Relaxed point defects in Ti2MoCu (P4/mmm)

Each is one defect in a periodic cell, named by the atoms that it adds and removes. Nearby atoms may have rearranged, and its site needn't be the most stable one. Unless it was free, the lattice is the bulk crystal's, which may come from another functional.

One Mo vacancy (Cu12Mo11Ti24), relaxed in r2SCAN:
47
Lattice="3.1772 6.3544 -5.9705 6.3544 12.7089 0 9.5317 0 0" pbc="T T T"
Ti 3.211 6.398 -4.541
Ti 6.326 6.376 -4.533
Ti 9.535 6.353 -4.506
Ti 6.321 9.488 -4.541
Ti 9.528 9.533 -4.506
Ti 12.737 9.511 -4.533
Ti 6.357 12.695 -4.509
Ti 9.529 12.701 -4.512
Ti 12.709 12.702 -4.511
Ti 9.53 15.9 -4.509
Ti 12.709 15.893 -4.511
Ti 15.889 15.894 -4.512
Cu 4.741 4.753 -2.977
Cu 7.943 4.766 -2.985
Cu 11.145 4.779 -2.994
Cu 7.931 7.942 -2.985
Cu 11.132 7.944 -2.985
Cu 7.918 11.107 -2.994
Cu 11.12 11.12 -2.985
Cu 14.322 11.133 -2.977
Cu 7.943 14.298 -3.039
Cu 11.108 14.297 -2.985
Cu 14.31 14.298 -2.985
Cu 4.766 7.943 -2.931
Ti 6.351 3.179 -1.465
Ti 3.179 6.34 -1.462
Ti 6.352 6.346 -1.459
Ti 9.532 6.348 -1.459
Ti 6.352 9.546 -1.462
Ti 9.532 9.538 -1.459
Ti 12.711 9.54 -1.459
Ti 12.713 12.707 -1.465
Ti 3.143 3.134 -1.43
Ti 9.56 3.156 -1.437
Ti 9.503 12.73 -1.437
Ti 6.388 12.753 -1.43
Mo 4.761 1.583 0
Mo 7.948 1.594 0
Mo 4.753 4.745 0
Mo 7.951 4.757 0
Mo 11.121 4.752 0
Mo 4.766 7.943 0
Mo 7.943 7.949 0
Mo 11.12 7.937 0
Mo 7.943 11.135 0
Mo 11.112 11.129 0
Mo 14.311 11.141 0
